Relaxed structures from a DFT study of the reaction Al (adatom) + Si (top layer) → Al (top layer) + Si (adatom) (incorporation of an adatom) on clean Si(001)-2×1, strained by −3.0% in its plane

They can include metastable forms and reference structures, such as a clean host or a free molecule. Learned potentials proposed many of the starting structures, and made any amorphous part.

A slab (AlH32Si112, net moment 1 μB), relaxed in r2SCAN+rVV10 with the first 64 atoms held:
145
Lattice="14.9135 0 0 0 14.9135 0 0 0 25" pbc="T T F"
H 1.864 0.753 6
H 5.593 0.753 6
H 9.321 0.753 6
H 13.049 0.753 6
H 1.864 2.975 6
H 5.593 2.975 6
H 9.321 2.975 6
H 13.049 2.975 6
H 1.864 4.482 6
H 5.593 4.482 6
H 9.321 4.482 6
H 13.049 4.482 6
H 1.864 6.704 6
H 5.593 6.704 6
H 9.321 6.704 6
H 13.049 6.704 6
H 1.864 8.21 6
H 5.593 8.21 6
H 9.321 8.21 6
H 13.049 8.21 6
H 1.864 10.432 6
H 5.593 10.432 6
H 9.321 10.432 6
H 13.049 10.432 6
H 1.864 11.938 6
H 5.593 11.938 6
H 9.321 11.938 6
H 13.049 11.938 6
H 1.864 14.16 6
H 5.593 14.16 6
H 9.321 14.16 6
H 13.049 14.16 6
Si 1.864 1.864 6.993
Si 5.593 1.864 6.993
Si 9.321 1.864 6.993
Si 13.049 1.864 6.993
Si 1.864 5.593 6.993
Si 5.593 5.593 6.993
Si 9.321 5.593 6.993
Si 13.049 5.593 6.993
Si 1.864 9.321 6.993
Si 5.593 9.321 6.993
Si 9.321 9.321 6.993
Si 13.049 9.321 6.993
Si 1.864 13.049 6.993
Si 5.593 13.049 6.993
Si 9.321 13.049 6.993
Si 13.049 13.049 6.993
Si 0 1.864 8.38
Si 3.728 1.864 8.38
Si 7.457 1.864 8.38
Si 11.185 1.864 8.38
Si 0 5.593 8.38
Si 3.728 5.593 8.38
Si 7.457 5.593 8.38
Si 11.185 5.593 8.38
Si 0 9.321 8.38
Si 3.728 9.321 8.38
Si 7.457 9.321 8.38
Si 11.185 9.321 8.38
Si 0 13.049 8.38
Si 3.728 13.049 8.38
Si 7.457 13.049 8.38
Si 11.185 13.049 8.38
Si 3.745 0.001 9.765
Si 3.788 3.729 9.767
Si 7.441 3.736 9.775
Si 11.231 3.734 9.781
Si 14.891 3.726 9.763
Si 3.747 7.453 9.758
Si 7.402 7.454 9.769
Si 11.206 7.45 9.761
Si 14.862 7.452 9.76
Si 3.792 11.188 9.765
Si 7.438 11.19 9.766
Si 11.245 11.19 9.767
Si 14.904 11.19 9.76
Si 7.405 14.909 9.779
Si 11.2 14.911 9.771
Si 14.845 14.91 9.773
Si 1.838 0 11.063
Si 1.883 3.724 11.06
Si 9.335 3.762 11.104
Si 1.847 7.457 11.06
Si 9.307 7.46 11.066
Si 1.892 11.186 11.064
Si 9.344 11.225 11.063
Si 9.307 14.9 11.091
Si 5.561 0.002 11.243
Si 5.617 3.729 11.246
Si 13.075 3.709 11.242
Si 5.561 7.447 11.23
Si 13.032 7.434 11.223
Si 5.618 11.195 11.242
Si 13.087 11.199 11.228
Si 13.011 14.896 11.256
Si 1.856 1.863 12.429
Si 9.308 1.872 12.424
Si 1.861 5.591 12.417
Si 1.878 9.319 12.426
Si 9.336 9.342 12.375
Si 1.858 13.05 12.427
Si 9.307 5.641 12.498
Si 9.307 13.043 12.495
Si 5.574 9.311 12.641
Si 13.107 9.315 12.608
Si 13.038 1.848 12.682
Si 5.584 1.867 12.673
Si 5.575 5.593 12.675
Si 13.061 5.573 12.664
Si 13.028 13.033 12.702
Si 5.59 13.059 12.681
Si 11.156 9.408 13.848
Si 7.559 9.33 13.857
Si 0.078 1.735 13.983
Si 7.535 1.76 13.97
Si 11.074 1.925 13.968
Si 3.634 1.983 13.977
Si 11.137 5.421 14.003
Si 3.627 5.473 13.973
Si 0.092 5.701 13.97
Si 7.494 5.699 14.031
Si 0.099 9.194 13.968
Si 3.652 9.441 13.979
Si 3.637 12.935 13.974
Si 0.082 13.159 13.978
Si 7.532 13.182 13.998
Si 11.091 12.904 14.055
Si 2.733 0 14.723
Si 0.987 3.716 14.72
Si 8.427 3.73 14.746
Si 10.344 7.449 14.676
Si 2.736 7.462 14.716
Si 0.992 11.178 14.717
Si 10.144 14.876 14.753
Si 8.001 11.213 15.131
Si 8.097 7.584 15.358
Si 10.52 11.038 15.397
Si 7.939 0.024 15.526
Si 3.189 3.729 15.515
Si 10.636 3.674 15.506
Si 0.53 7.449 15.509
Si 3.196 11.188 15.511
Si 0.53 14.904 15.516
Al 8.845 9.691 16.805

A slab (AlH32Si112, net moment 1 μB), relaxed in r2SCAN+rVV10 with the first 64 atoms held:
145
Lattice="14.9135 0 0 0 14.9135 0 0 0 25" pbc="T T F"
H 1.864 0.753 6
H 5.593 0.753 6
H 9.321 0.753 6
H 13.049 0.753 6
H 1.864 2.975 6
H 5.593 2.975 6
H 9.321 2.975 6
H 13.049 2.975 6
H 1.864 4.482 6
H 5.593 4.482 6
H 9.321 4.482 6
H 13.049 4.482 6
H 1.864 6.704 6
H 5.593 6.704 6
H 9.321 6.704 6
H 13.049 6.704 6
H 1.864 8.21 6
H 5.593 8.21 6
H 9.321 8.21 6
H 13.049 8.21 6
H 1.864 10.432 6
H 5.593 10.432 6
H 9.321 10.432 6
H 13.049 10.432 6
H 1.864 11.938 6
H 5.593 11.938 6
H 9.321 11.938 6
H 13.049 11.938 6
H 1.864 14.16 6
H 5.593 14.16 6
H 9.321 14.16 6
H 13.049 14.16 6
Si 1.864 1.864 6.993
Si 5.593 1.864 6.993
Si 9.321 1.864 6.993
Si 13.049 1.864 6.993
Si 1.864 5.593 6.993
Si 5.593 5.593 6.993
Si 9.321 5.593 6.993
Si 13.049 5.593 6.993
Si 1.864 9.321 6.993
Si 5.593 9.321 6.993
Si 9.321 9.321 6.993
Si 13.049 9.321 6.993
Si 1.864 13.049 6.993
Si 5.593 13.049 6.993
Si 9.321 13.049 6.993
Si 13.049 13.049 6.993
Si 0 1.864 8.38
Si 3.728 1.864 8.38
Si 7.457 1.864 8.38
Si 11.185 1.864 8.38
Si 0 5.593 8.38
Si 3.728 5.593 8.38
Si 7.457 5.593 8.38
Si 11.185 5.593 8.38
Si 0 9.321 8.38
Si 3.728 9.321 8.38
Si 7.457 9.321 8.38
Si 11.185 9.321 8.38
Si 0 13.049 8.38
Si 3.728 13.049 8.38
Si 7.457 13.049 8.38
Si 11.185 13.049 8.38
Si 3.73 3.738 9.747
Si 3.763 14.905 9.744
Si 14.904 -0.001 9.754
Si 7.413 3.731 9.772
Si 11.2 3.732 9.768
Si 14.859 3.73 9.761
Si 11.223 7.449 9.791
Si 3.793 7.455 9.767
Si 7.454 7.45 9.788
Si 14.899 7.457 9.754
Si 3.762 11.193 9.773
Si 7.414 11.186 9.786
Si 11.188 11.19 9.78
Si 14.858 11.187 9.764
Si 7.441 14.909 9.765
Si 11.242 14.909 9.772
Si 1.885 0.004 11.066
Si 1.841 3.729 11.065
Si 9.309 3.725 11.094
Si 9.34 7.411 11.149
Si 1.885 7.461 11.056
Si 1.848 11.19 11.059
Si 9.299 11.179 11.127
Si 9.342 14.871 11.081
Si 13.095 -0.001 11.218
Si 13.029 3.735 11.225
Si 5.547 3.771 11.194
Si 5.621 7.459 11.246
Si 13.087 7.457 11.225
Si 13.025 11.19 11.23
Si 5.585 14.895 11.187
Si 5.582 11.216 11.263
Si 9.39 1.835 12.413
Si 1.889 1.867 12.431
Si 1.852 5.599 12.418
Si 1.858 9.324 12.417
Si 1.866 13.052 12.425
Si 5.515 1.873 12.528
Si 9.317 9.309 12.493
Si 9.294 13.038 12.522
Si 13.101 1.865 12.628
Si 9.272 5.522 12.559
Si 13.061 9.322 12.645
Si 13.071 13.058 12.65
Si 5.577 5.592 12.68
Si 13.059 5.596 12.652
Si 5.565 9.334 12.657
Si 5.596 13.097 12.701
Si 7.478 1.849 13.731
Si 11.174 1.719 13.927
Si 3.678 1.759 13.978
Si 0.107 1.976 13.964
Si 0.083 5.47 13.972
Si 3.624 5.729 13.963
Si 11.167 5.783 14.03
Si 11.157 9.142 13.994
Si 3.627 9.21 13.968
Si 0.084 9.434 13.962
Si 7.483 9.364 13.974
Si 0.09 12.931 13.973
Si 3.635 13.191 13.983
Si 11.152 13.231 13.976
Si 7.451 5.527 14.085
Si 7.518 13.251 14.069
Si 2.752 3.735 14.706
Si 10.388 3.737 14.661
Si 0.982 7.454 14.715
Si 2.736 11.2 14.711
Si 10.41 11.194 14.69
Si 1.004 14.909 14.714
Al 8.579 7.462 14.982
Si 8.132 11.264 15.093
Si 8.371 0.184 15.243
Si 8.114 3.599 15.23
Si 3.211 0.022 15.518
Si 10.757 0.045 15.536
Si 0.547 3.721 15.503
Si 3.187 7.466 15.513
Si 0.532 11.179 15.5
Si 10.943 7.474 15.647
Si 6.874 1.78 16.055

A slab (AlH32Si112, net moment 1 μB), relaxed in r2SCAN+rVV10 with the first 64 atoms held:
145
Lattice="14.9135 0 0 0 14.9135 0 0 0 25" pbc="T T F"
H 1.864 0.753 6
H 5.593 0.753 6
H 9.321 0.753 6
H 13.049 0.753 6
H 1.864 2.975 6
H 5.593 2.975 6
H 9.321 2.975 6
H 13.049 2.975 6
H 1.864 4.482 6
H 5.593 4.482 6
H 9.321 4.482 6
H 13.049 4.482 6
H 1.864 6.704 6
H 5.593 6.704 6
H 9.321 6.704 6
H 13.049 6.704 6
H 1.864 8.21 6
H 5.593 8.21 6
H 9.321 8.21 6
H 13.049 8.21 6
H 1.864 10.432 6
H 5.593 10.432 6
H 9.321 10.432 6
H 13.049 10.432 6
H 1.864 11.938 6
H 5.593 11.938 6
H 9.321 11.938 6
H 13.049 11.938 6
H 1.864 14.16 6
H 5.593 14.16 6
H 9.321 14.16 6
H 13.049 14.16 6
Si 1.864 1.864 6.993
Si 5.593 1.864 6.993
Si 9.321 1.864 6.993
Si 13.049 1.864 6.993
Si 1.864 5.593 6.993
Si 5.593 5.593 6.993
Si 9.321 5.593 6.993
Si 13.049 5.593 6.993
Si 1.864 9.321 6.993
Si 5.593 9.321 6.993
Si 9.321 9.321 6.993
Si 13.049 9.321 6.993
Si 1.864 13.049 6.993
Si 5.593 13.049 6.993
Si 9.321 13.049 6.993
Si 13.049 13.049 6.993
Si 0 1.864 8.38
Si 3.728 1.864 8.38
Si 7.457 1.864 8.38
Si 11.185 1.864 8.38
Si 0 5.593 8.38
Si 3.728 5.593 8.38
Si 7.457 5.593 8.38
Si 11.185 5.593 8.38
Si 0 9.321 8.38
Si 3.728 9.321 8.38
Si 7.457 9.321 8.38
Si 11.185 9.321 8.38
Si 0 13.049 8.38
Si 3.728 13.049 8.38
Si 7.457 13.049 8.38
Si 11.185 13.049 8.38
Si 3.763 0.008 9.744
Si 3.729 11.176 9.747
Si 7.44 0.005 9.765
Si 11.242 0.004 9.771
Si 14.904 0.001 9.754
Si 3.763 3.721 9.773
Si 7.414 3.728 9.786
Si 11.189 3.723 9.78
Si 14.858 3.727 9.763
Si 3.793 7.459 9.767
Si 7.454 7.463 9.788
Si 11.223 7.464 9.791
Si 14.899 7.457 9.754
Si 7.413 11.183 9.772
Si 11.2 11.181 9.768
Si 14.858 11.183 9.761
Si 9.342 0.04 11.08
Si 1.848 3.724 11.058
Si 9.299 3.732 11.127
Si 1.885 7.454 11.056
Si 9.339 7.5 11.148
Si 1.84 11.185 11.065
Si 9.309 11.187 11.095
Si 1.885 14.911 11.065
Si 5.586 0.019 11.188
Si 13.095 0.002 11.218
Si 13.026 3.725 11.23
Si 5.621 7.456 11.246
Si 13.087 7.457 11.225
Si 5.547 11.142 11.194
Si 13.029 11.18 11.225
Si 5.582 3.698 11.263
Si 1.866 1.863 12.425
Si 1.858 5.59 12.416
Si 1.851 9.316 12.42
Si 1.888 13.047 12.43
Si 9.39 13.076 12.414
Si 9.294 1.873 12.519
Si 9.317 5.602 12.494
Si 5.514 13.04 12.529
Si 13.071 1.857 12.649
Si 13.061 5.593 12.647
Si 9.271 9.388 12.558
Si 13.101 13.05 12.629
Si 5.596 1.818 12.702
Si 5.565 5.58 12.658
Si 5.578 9.323 12.68
Si 13.059 9.318 12.651
Si 7.478 13.062 13.731
Si 11.175 13.2 13.929
Si 3.635 1.725 13.983
Si 11.151 1.688 13.974
Si 0.09 1.981 13.972
Si 0.084 5.479 13.962
Si 7.483 5.548 13.974
Si 3.626 5.706 13.968
Si 11.157 5.777 13.997
Si 11.166 9.135 14.028
Si 3.624 9.188 13.964
Si 0.082 9.442 13.973
Si 0.108 12.936 13.964
Si 3.677 13.158 13.978
Si 7.519 1.662 14.068
Si 7.451 9.385 14.087
Si 1.004 0.003 14.714
Si 2.735 3.716 14.711
Si 10.408 3.726 14.691
Si 0.982 7.459 14.716
Si 2.752 11.182 14.707
Si 10.388 11.182 14.661
Al 8.579 7.45 14.982
Si 8.134 3.649 15.094
Si 8.115 11.314 15.231
Si 8.372 14.728 15.241
Si 0.531 3.733 15.5
Si 3.187 7.449 15.512
Si 0.546 11.192 15.503
Si 3.21 14.894 15.518
Si 10.756 14.875 15.536
Si 10.943 7.446 15.647
Si 6.875 13.133 16.055

A slab (AlH32Si112, net moment 1 μB), relaxed in r2SCAN+rVV10 with the first 64 atoms held:
145
Lattice="14.9135 0 0 0 14.9135 0 0 0 25" pbc="T T F"
H 1.864 0.753 6
H 5.593 0.753 6
H 9.321 0.753 6
H 13.049 0.753 6
H 1.864 2.975 6
H 5.593 2.975 6
H 9.321 2.975 6
H 13.049 2.975 6
H 1.864 4.482 6
H 5.593 4.482 6
H 9.321 4.482 6
H 13.049 4.482 6
H 1.864 6.704 6
H 5.593 6.704 6
H 9.321 6.704 6
H 13.049 6.704 6
H 1.864 8.21 6
H 5.593 8.21 6
H 9.321 8.21 6
H 13.049 8.21 6
H 1.864 10.432 6
H 5.593 10.432 6
H 9.321 10.432 6
H 13.049 10.432 6
H 1.864 11.938 6
H 5.593 11.938 6
H 9.321 11.938 6
H 13.049 11.938 6
H 1.864 14.16 6
H 5.593 14.16 6
H 9.321 14.16 6
H 13.049 14.16 6
Si 1.864 1.864 6.993
Si 5.593 1.864 6.993
Si 9.321 1.864 6.993
Si 13.049 1.864 6.993
Si 1.864 5.593 6.993
Si 5.593 5.593 6.993
Si 9.321 5.593 6.993
Si 13.049 5.593 6.993
Si 1.864 9.321 6.993
Si 5.593 9.321 6.993
Si 9.321 9.321 6.993
Si 13.049 9.321 6.993
Si 1.864 13.049 6.993
Si 5.593 13.049 6.993
Si 9.321 13.049 6.993
Si 13.049 13.049 6.993
Si 0 1.864 8.38
Si 3.728 1.864 8.38
Si 7.457 1.864 8.38
Si 11.185 1.864 8.38
Si 0 5.593 8.38
Si 3.728 5.593 8.38
Si 7.457 5.593 8.38
Si 11.185 5.593 8.38
Si 0 9.321 8.38
Si 3.728 9.321 8.38
Si 7.457 9.321 8.38
Si 11.185 9.321 8.38
Si 0 13.049 8.38
Si 3.728 13.049 8.38
Si 7.457 13.049 8.38
Si 11.185 13.049 8.38
Si 0.005 11.177 9.738
Si 3.732 0.003 9.762
Si 7.385 0 9.771
Si 14.861 0.01 9.751
Si 3.778 3.725 9.76
Si 7.461 3.728 9.786
Si 11.226 3.729 9.787
Si 14.877 3.72 9.773
Si 3.756 7.456 9.76
Si 7.431 7.463 9.786
Si 11.211 7.458 9.774
Si 14.856 7.458 9.768
Si 3.778 11.191 9.755
Si 7.447 11.181 9.77
Si 11.225 11.186 9.769
Si 11.183 14.908 9.773
Si 1.831 0.002 11.068
Si 9.273 0 11.087
Si 1.878 3.718 11.058
Si 9.351 3.727 11.144
Si 1.851 7.453 11.055
Si 9.33 7.461 11.118
Si 1.887 11.187 11.063
Si 9.337 11.177 11.107
Si 5.543 0.026 11.234
Si 13.034 0.033 11.203
Si 5.61 3.72 11.218
Si 5.577 7.459 11.232
Si 5.607 11.214 11.212
Si 13.101 11.155 11.173
Si 13.06 3.693 11.262
Si 13.031 7.446 11.251
Si 1.854 1.863 12.438
Si 1.861 5.586 12.411
Si 1.877 9.317 12.416
Si 1.83 13.048 12.427
Si 9.344 1.833 12.49
Si 9.343 5.617 12.518
Si 9.392 9.325 12.505
Si 9.222 13.042 12.474
Si 13.122 13.038 12.523
Si 5.563 5.58 12.636
Si 5.543 9.351 12.616
Si 5.543 13.074 12.647
Si 13.008 1.831 12.724
Si 5.588 1.883 12.676
Si 13.056 5.566 12.665
Si 13.089 9.339 12.651
Si 11.17 13.049 13.745
Si 7.476 9.413 13.906
Si 0.071 1.731 13.986
Si 7.531 1.746 13.987
Si 3.639 2.001 13.983
Si 3.632 5.48 13.958
Si 11.152 5.515 14.023
Si 7.462 5.591 13.987
Si 0.092 5.695 13.958
Si 0.108 9.192 13.96
Si 11.207 9.389 14.038
Si 3.638 9.468 13.979
Si 3.607 12.957 13.959
Si 0.04 13.157 13.979
Si 7.416 13.334 14.029
Si 11.063 1.806 14.081
Si 8.335 11.373 14.647
Si 2.714 0.026 14.714
Si 0.985 3.713 14.72
Si 8.494 3.686 14.713
Si 2.748 7.472 14.702
Si 0.974 11.187 14.707
Al 8.477 7.514 14.976
Si 10.277 14.787 15.218
Si 10.868 7.455 15.289
Si 10.587 11.312 15.29
Si 3.19 3.747 15.512
Si 10.68 3.694 15.468
Si 0.544 7.444 15.496
Si 3.179 11.217 15.509
Si 0.508 14.897 15.513
Si 7.902 0.071 15.587
Si 11.794 13.213 16.047

A slab (AlH32Si112, net moment 1 μB), relaxed in r2SCAN+rVV10 with the first 64 atoms held:
145
Lattice="14.9135 0 0 0 14.9135 0 0 0 25" pbc="T T F"
H 1.864 0.753 6
H 5.593 0.753 6
H 9.321 0.753 6
H 13.049 0.753 6
H 1.864 2.975 6
H 5.593 2.975 6
H 9.321 2.975 6
H 13.049 2.975 6
H 1.864 4.482 6
H 5.593 4.482 6
H 9.321 4.482 6
H 13.049 4.482 6
H 1.864 6.704 6
H 5.593 6.704 6
H 9.321 6.704 6
H 13.049 6.704 6
H 1.864 8.21 6
H 5.593 8.21 6
H 9.321 8.21 6
H 13.049 8.21 6
H 1.864 10.432 6
H 5.593 10.432 6
H 9.321 10.432 6
H 13.049 10.432 6
H 1.864 11.938 6
H 5.593 11.938 6
H 9.321 11.938 6
H 13.049 11.938 6
H 1.864 14.16 6
H 5.593 14.16 6
H 9.321 14.16 6
H 13.049 14.16 6
Si 1.864 1.864 6.993
Si 5.593 1.864 6.993
Si 9.321 1.864 6.993
Si 13.049 1.864 6.993
Si 1.864 5.593 6.993
Si 5.593 5.593 6.993
Si 9.321 5.593 6.993
Si 13.049 5.593 6.993
Si 1.864 9.321 6.993
Si 5.593 9.321 6.993
Si 9.321 9.321 6.993
Si 13.049 9.321 6.993
Si 1.864 13.049 6.993
Si 5.593 13.049 6.993
Si 9.321 13.049 6.993
Si 13.049 13.049 6.993
Si 0 1.864 8.38
Si 3.728 1.864 8.38
Si 7.457 1.864 8.38
Si 11.185 1.864 8.38
Si 0 5.593 8.38
Si 3.728 5.593 8.38
Si 7.457 5.593 8.38
Si 11.185 5.593 8.38
Si 0 9.321 8.38
Si 3.728 9.321 8.38
Si 7.457 9.321 8.38
Si 11.185 9.321 8.38
Si 0 13.049 8.38
Si 3.728 13.049 8.38
Si 7.457 13.049 8.38
Si 11.185 13.049 8.38
Si 14.91 7.467 9.746
Si 7.45 0.004 9.774
Si 11.243 0.003 9.776
Si 14.885 0.003 9.773
Si 3.729 3.722 9.754
Si 7.399 3.726 9.769
Si 11.196 3.728 9.765
Si 14.862 3.719 9.753
Si 3.788 7.461 9.768
Si 7.44 7.462 9.772
Si 11.223 7.458 9.775
Si 3.754 11.188 9.762
Si 7.42 11.176 9.789
Si 11.202 11.182 9.773
Si 14.855 11.184 9.77
Si 3.786 14.912 9.765
Si 1.885 0.004 11.062
Si 9.351 0.021 11.094
Si 1.833 3.729 11.067
Si 9.296 3.723 11.081
Si 1.884 7.459 11.063
Si 9.329 7.47 11.105
Si 9.322 11.148 11.116
Si 1.849 11.189 11.058
Si 5.544 3.705 11.213
Si 13.036 3.698 11.207
Si 5.616 7.472 11.242
Si 13.09 7.495 11.194
Si 5.567 11.185 11.241
Si 13.022 11.193 11.246
Si 5.619 14.898 11.235
Si 13.069 0.013 11.263
Si 1.864 1.865 12.433
Si 1.813 5.596 12.425
Si 9.202 5.584 12.437
Si 1.873 9.326 12.422
Si 9.333 13.05 12.429
Si 1.869 13.052 12.421
Si 9.377 1.888 12.478
Si 13.096 5.604 12.54
Si 9.325 9.295 12.542
Si 5.5 5.569 12.607
Si 5.569 1.848 12.654
Si 13.036 1.877 12.706
Si 5.599 9.338 12.684
Si 13.064 9.326 12.673
Si 5.603 13.046 12.68
Si 13.053 13.052 12.68
Si 11.122 5.624 13.741
Si 7.527 1.864 13.941
Si 7.393 5.488 13.928
Si 3.593 5.696 13.949
Si 3.642 1.728 13.987
Si 0.086 1.99 13.982
Si 0.025 5.481 13.981
Si 3.643 9.189 13.976
Si 0.099 9.45 13.967
Si 7.508 9.486 14.034
Si 0.096 12.936 13.972
Si 7.563 12.944 13.98
Si 11.101 13.146 13.981
Si 3.644 13.153 13.972
Si 11.106 1.84 14.064
Si 11.181 9.181 14.077
Si 0.993 0.007 14.722
Si 2.716 3.708 14.703
Si 0.965 7.451 14.706
Si 2.738 11.17 14.718
Si 8.511 14.876 14.739
Si 10.192 11.166 14.773
Al 8.284 7.438 14.92
Si 8.153 3.712 15.164
Si 10.525 3.819 15.226
Si 10.664 7.296 15.408
Si 0.511 3.741 15.509
Si 3.172 7.435 15.502
Si 0.536 11.19 15.513
Si 7.987 11.236 15.537
Si 3.196 14.894 15.515
Si 10.703 14.912 15.521
Si 12.031 5.449 15.996

A slab (AlH32Si112, net moment 1 μB), relaxed in r2SCAN+rVV10 with the first 64 atoms held:
145
Lattice="14.9135 0 0 0 14.9135 0 0 0 25" pbc="T T F"
H 1.864 0.753 6
H 5.593 0.753 6
H 9.321 0.753 6
H 13.049 0.753 6
H 1.864 2.975 6
H 5.593 2.975 6
H 9.321 2.975 6
H 13.049 2.975 6
H 1.864 4.482 6
H 5.593 4.482 6
H 9.321 4.482 6
H 13.049 4.482 6
H 1.864 6.704 6
H 5.593 6.704 6
H 9.321 6.704 6
H 13.049 6.704 6
H 1.864 8.21 6
H 5.593 8.21 6
H 9.321 8.21 6
H 13.049 8.21 6
H 1.864 10.432 6
H 5.593 10.432 6
H 9.321 10.432 6
H 13.049 10.432 6
H 1.864 11.938 6
H 5.593 11.938 6
H 9.321 11.938 6
H 13.049 11.938 6
H 1.864 14.16 6
H 5.593 14.16 6
H 9.321 14.16 6
H 13.049 14.16 6
Si 1.864 1.864 6.993
Si 5.593 1.864 6.993
Si 9.321 1.864 6.993
Si 13.049 1.864 6.993
Si 1.864 5.593 6.993
Si 5.593 5.593 6.993
Si 9.321 5.593 6.993
Si 13.049 5.593 6.993
Si 1.864 9.321 6.993
Si 5.593 9.321 6.993
Si 9.321 9.321 6.993
Si 13.049 9.321 6.993
Si 1.864 13.049 6.993
Si 5.593 13.049 6.993
Si 9.321 13.049 6.993
Si 13.049 13.049 6.993
Si 0 1.864 8.38
Si 3.728 1.864 8.38
Si 7.457 1.864 8.38
Si 11.185 1.864 8.38
Si 0 5.593 8.38
Si 3.728 5.593 8.38
Si 7.457 5.593 8.38
Si 11.185 5.593 8.38
Si 0 9.321 8.38
Si 3.728 9.321 8.38
Si 7.457 9.321 8.38
Si 11.185 9.321 8.38
Si 0 13.049 8.38
Si 3.728 13.049 8.38
Si 7.457 13.049 8.38
Si 11.185 13.049 8.38
Si 11.18 3.718 9.746
Si 3.768 0.006 9.783
Si 11.24 0 9.773
Si 14.886 0.005 9.773
Si 3.744 3.725 9.763
Si 7.406 3.731 9.773
Si 14.865 3.728 9.763
Si -0.001 7.455 9.766
Si 3.797 7.457 9.769
Si 7.459 7.46 9.766
Si 11.243 7.466 9.754
Si 3.73 11.184 9.775
Si 7.405 11.183 9.775
Si 11.219 11.18 9.777
Si 14.86 11.185 9.777
Si 7.427 14.912 9.759
Si 1.864 0.023 11.099
Si 9.304 3.742 11.084
Si 1.847 3.75 11.077
Si 1.904 7.48 11.078
Si 9.362 7.46 11.074
Si 1.832 11.168 11.103
Si 9.311 11.171 11.075
Si 9.326 14.91 11.057
Si 5.566 3.729 11.23
Si 13.002 3.684 11.183
Si 5.641 7.476 11.227
Si 13.072 7.485 11.203
Si 5.56 11.192 11.233
Si 5.616 14.907 11.241
Si 13.04 11.16 11.265
Si 13.071 14.9 11.257
Si 9.299 1.86 12.421
Si 1.952 5.611 12.441
Si 9.305 13.046 12.422
Si 1.843 13.058 12.442
Si 1.82 1.911 12.474
Si 9.367 5.607 12.464
Si 12.983 5.57 12.522
Si 1.837 9.307 12.489
Si 9.347 9.314 12.464
Si 5.645 5.605 12.637
Si 5.598 1.863 12.661
Si 13.014 1.864 12.674
Si 5.591 9.336 12.666
Si 13.093 9.296 12.713
Si 5.574 13.048 12.682
Si 13.039 13.032 12.688
Si 0.026 5.561 13.742
Si 7.567 5.484 13.943
Si 7.54 9.447 13.941
Si 3.653 1.745 13.966
Si 11.063 1.75 13.97
Si 0.019 1.966 14.03
Si 7.535 1.988 13.979
Si 11.186 5.747 14.012
Si 3.743 5.8 13.973
Si 11.153 9.143 14.021
Si 3.653 9.205 13.981
Si 0.069 12.895 14.002
Si 7.53 12.926 13.971
Si 11.074 13.14 13.972
Si 3.619 13.166 13.982
Si 0.118 9.265 14.079
Si 2.93 3.792 14.673
Si 10.216 3.775 14.704
Si 10.197 11.126 14.71
Si 2.732 11.173 14.734
Si 8.445 14.911 14.726
Si 0.959 14.886 14.755
Al 8.71 7.47 14.859
Si 0.895 7.317 15.201
Si 0.67 3.853 15.3
Si 3.172 0.01 15.506
Si 8.017 3.757 15.506
Si 3.272 7.477 15.546
Si 0.536 11.128 15.505
Si 8.001 11.165 15.511
Si 10.644 14.903 15.514
Si 11.019 7.441 15.652
Si 14.31 5.726 16.05
